Computed properties of V2Pd (P4/nmm)

The starting structure is a guess, made by putting other elements into another crystal's structure, and relaxing or resizing it with learned potentials.

Our DFT code relaxed the cell in r2SCAN, with our DFT code's soft PAW datasets, plane waves to 500 eV, Gaussian smearing of 0.1 eV. A copy was also relaxed with the hybrid HSE06 (our DFT code).

Computing times, on virtual CPUs of a shared AMD EPYC server
Method | k-points | One run
r2SCAN (our DFT code) | 13×13×4 | 38 s on 1 CPU
r2SCAN+D3(BJ)-ATM+SOC (our DFT code) | 13×13×4 | 2.9 min on 2 CPUs
HSE06 (our DFT code) | 11×11×3 | 38 s on 4 CPUs
One run is the wall time to compute the 6-atom cell from scratch, at fixed geometry with those k-points, plus any analysis of its bands, orbitals and charges, which differs between methods.

The plasma energy is the unscreened one, from the bands' slopes on the Fermi surface, which was sampled on a fine grid of its own, and not on the k-mesh. It is not the plasmon's energy, which is shifted by transitions between bands. Among metals that have been measured, Drude fits to optical data mostly come within 10% of such values for simple and noble metals. They are up to about 40% lower for transition metals and their compounds, and lower still for strongly correlated ones. The mean over directions is a root mean square, and can be far from the value in any one direction: here the values in the basal plane and along c differ by a factor of up to 1.9. The resistivity is only the part that phonons cause in a perfect, ordered crystal, by the Boltzmann equation with harmonic phonons and no thermal expansion. In tests, half of 74 compounds measured 1.1 to 2 times r2SCAN's value, or 1.2 to 2.1 times PBEsol's, in part from their defects. A quarter measured more, carbides often several times as much, and a few about a third less than was computed. The mean over directions is the inverse of the mean conductivity, and is near a polycrystal's value. HSE06 tends to make a metal's bands too wide and its moments too large, so a GGA is often nearer to measurement.

The crystal is tetragonal, P4/nmm (No. 129, origin choice 1), with a = 2.980 Å, c = 9.328 Å. Its sites are V 2c (1/2, 0, 0.077), 2c (0, 1/2, 0.237); Pd 2c (1/2, 0, 0.396).

At 0 K, r2SCAN finds no imaginary vibration in a supercell of 192 atoms.

Property | Method and value
Formation energy (eV/atom) | r2SCAN gives −0.201, HSE06 gives −0.261
Volume per atom (Å³) | r2SCAN gives 13.80, HSE06 gives 13.65
Resistivity from phonons at 300 K (mean over directions), in μΩ cm | r2SCAN gives 25.5
Drude plasma energy (mean over directions), in eV | r2SCAN gives 4.60

It has no band gap in r2SCAN, and the states at the Fermi level are mainly V d. It has none in HSE06 either. MS-B86bl in the program VASP has no result, as its relaxation didn't settle in 14 steps.